Relaxed structures from a DFT study of the aqueous cleavage of the Ge-Si bond of Ge(SiH3)2(OH)-SiH3 (a cluster model of SiGe) by F⁻; 3 further explicit waters

They can include metastable forms and fragments. Learned potentials proposed many of the starting structures.

The reactants' complex (1 F, 1 Ge, 16 H, 4 O and 3 Si atoms, charge -1, singlet), relaxed in B3LYP-D4 in a continuum of water:
25
pbc="F F F"
O 0.092 -0.423 -1.463
Ge -1.15 0.255 -0.29
Si -2.535 -1.563 0.456
Si -2.364 1.816 -1.645
Si 0.007 1.333 1.522
F 1.94 -1.754 -0.255
O 3.548 0.254 -0.004
O 1.28 -2.814 2.016
O 1.993 1.557 -1.971
H 0.777 -0.981 -0.988
H -1.748 -2.523 1.273
H -3.1 -2.285 -0.714
H -3.651 -1.035 1.283
H -1.454 2.882 -2.137
H -2.967 1.121 -2.813
H -3.447 2.437 -0.84
H 0.958 0.394 2.169
H 0.755 2.519 1.033
H -0.99 1.778 2.531
H 3.418 0.615 0.885
H 2.942 -0.542 -0.053
H 0.314 -2.78 2.059
H 1.51 -2.401 1.136
H 2.62 1.231 -1.289
H 1.253 0.911 -1.9

The products' complex (1 F, 1 Ge, 16 H, 4 O and 3 Si atoms, charge -1, singlet), relaxed in B3LYP-D4 in a continuum of water:
25
pbc="F F F"
O 0.565 -1.857 -1.101
Ge 0.431 -0.199 -0.299
Si -1.056 -0.038 1.563
Si 0.668 1.547 -1.916
Si 2.109 2.855 1.822
F -1.62 -0.279 -1.375
O -1.018 -3.81 0.193
O -3.126 -2.31 -0.917
O 2.061 -0.322 0.612
H -0.133 -1.886 -1.776
H -1.999 -1.181 1.603
H -1.832 1.223 1.441
H -0.313 0.003 2.853
H 2.013 2.182 -1.854
H -0.349 2.603 -1.679
H 0.483 0.993 -3.282
H 2.187 1.927 2.974
H 3.259 2.648 0.912
H 2.135 4.253 2.326
H -0.317 -3.211 -0.143
H -1.833 -3.384 -0.156
H -2.561 -1.504 -1.123
H -3.408 -2.648 -1.78
H 2.818 -0.249 0.012
H 0.838 2.644 1.089

An intermediate (1 F, 1 Ge, 16 H, 4 O and 3 Si atoms, charge -1, singlet), relaxed in B3LYP-D4 in a continuum of water:
25
pbc="F F F"
O 1.671 -0.338 0.928
Ge 0.264 -0.129 -0.417
Si 0.822 -1.852 -1.966
Si -1.589 -0.527 1.025
Si 0.614 2.128 -1.107
F -1.476 0.061 -1.907
O 1.241 1.472 2.9
O 1.463 -2.834 1.962
O -3.279 1.896 -1.913
H 2.554 -0.206 0.55
H 2.102 -2.524 -1.606
H 0.97 -1.297 -3.337
H -0.244 -2.888 -1.993
H -2.374 -1.695 0.546
H -2.481 0.66 1.053
H -1.161 -0.808 2.424
H 1.837 2.709 -0.486
H -0.545 2.972 -0.711
H 0.766 2.21 -2.583
H 0.571 1.058 3.464
H 1.42 0.798 2.193
H 0.78 -2.754 2.644
H 1.563 -1.914 1.602
H -2.569 1.189 -1.897
H -2.918 2.613 -1.372

An intermediate (1 F, 1 Ge, 16 H, 4 O and 3 Si atoms, charge -1, singlet), relaxed in B3LYP-D4 in a continuum of water:
25
pbc="F F F"
O 1.02 -1.246 -1.078
Ge 1.279 0.541 -0.842
Si 2.988 0.744 0.818
Si -0.744 1.78 -1.184
Si -0.187 1.206 2.308
F 2.19 0.896 -2.422
O -1.242 -1.624 -2.561
O -0.306 -2.039 1.206
O -2.657 -1.93 -0.227
H 0.256 -1.419 -1.687
H 4.313 0.773 0.136
H 2.945 -0.434 1.714
H 2.825 2.001 1.583
H -1.917 0.994 -0.74
H -0.669 3.065 -0.451
H -0.88 2.07 -2.639
H 0.365 0.956 3.707
H 0.114 2.692 2.23
H -1.663 1.308 2.68
H -1.833 -1.765 -1.778
H -1.278 -2.454 -3.06
H -0.253 -1.117 1.558
H 0.252 -1.952 0.397
H -3.057 -1.07 -0.029
H -1.859 -1.976 0.36
